Relaxed structures: R-3m CdCN2(01-12) on Fd-3m Si(100)

3 cells of CdCN2(01-12) on 4 of Si(100), with [01-1-1] along [001]; the film is strained by +3.0% and +2.5% in the plane and −2.9% along its normal. The learned potential PET-MAD placed the film on the substrate, for up to three pairs of terminations. DFT then relaxed up to 6 Å on each side of the interface, with the rest of the substrate held and the rest of the film rigid, and the same atoms of each slab alone.

The strained slab of R-3m CdCN2(01-12) alone (21 C, 21 Cd and 42 N atoms), relaxed in r2SCAN+rVV10:
84
Lattice="3.8403 3.8403 0 -7.6806 7.6806 0 0 0 30.24" pbc="T T F"
N -0.664 3.725 6.723
N -3.224 6.285 6.724
N -5.784 8.846 6.724
Cd -0.404 1.425 7.045
Cd -2.964 3.985 7.045
C 0.182 4.571 6.958
Cd -5.524 6.546 7.046
C -2.377 7.132 6.958
C -4.938 9.692 6.958
N 1.044 5.433 7.226
N -1.516 7.994 7.226
N -4.076 10.554 7.226
N -0.346 1.486 9.359
N -2.906 4.046 9.359
N -5.466 6.607 9.36
Cd 1.129 5.516 9.634
Cd -1.431 8.077 9.634
Cd -3.991 10.637 9.634
C 0.491 2.32 9.698
C -2.07 4.88 9.698
C -4.63 7.44 9.698
N 1.33 3.155 10.034
N -1.231 5.715 10.034
N -3.79 8.275 10.034
N 1.273 5.705 11.947
N -1.287 8.265 11.947
N -3.847 10.825 11.947
C -1.712 2.64 12.381
Cd 1.49 3.282 12.38
C -4.272 5.2 12.381
Cd -1.071 5.842 12.38
C -6.833 7.761 12.381
Cd -3.631 8.403 12.38
N -0.859 3.418 12.812
N -3.419 5.978 12.812
N -5.98 8.539 12.812
N 1.691 3.563 14.686
N -0.869 6.123 14.686
N -3.429 8.683 14.686
Cd -0.653 3.7 15.118
C 2.546 4.339 15.119
Cd -3.213 6.261 15.118
C -0.014 6.899 15.119
Cd -5.773 8.821 15.118
C -2.574 9.459 15.119
N -0.441 1.276 15.551
N -3.001 3.836 15.551
N -5.562 6.396 15.551
N -0.451 3.981 17.425
N -3.011 6.541 17.425
N -5.571 9.101 17.425
Cd -0.235 1.558 17.857
Cd -2.795 4.118 17.857
C 0.404 4.757 17.858
Cd -5.355 6.678 17.857
C -2.156 7.317 17.858
C -4.716 9.877 17.858
N 1.257 5.534 18.29
N -1.303 8.094 18.29
N -3.864 10.655 18.29
N -0.07 1.694 20.199
N -2.63 4.254 20.199
N -5.19 6.814 20.199
C 0.77 2.528 20.534
C -1.79 5.088 20.534
C -4.35 7.648 20.534
Cd 1.412 5.731 20.616
Cd -1.148 8.291 20.616
Cd -3.708 10.852 20.616
N 1.607 3.361 20.865
N -0.953 5.921 20.865
N -3.513 8.481 20.865
N 1.485 5.803 23.032
N -1.075 8.363 23.032
N -3.635 10.923 23.032
Cd 1.659 3.417 23.21
Cd -0.901 5.977 23.21
Cd -3.461 8.538 23.21
C -1.493 2.826 23.29
C -4.053 5.387 23.29
C -6.613 7.947 23.29
N -0.646 3.674 23.512
N -3.207 6.234 23.512
N -5.767 8.794 23.512
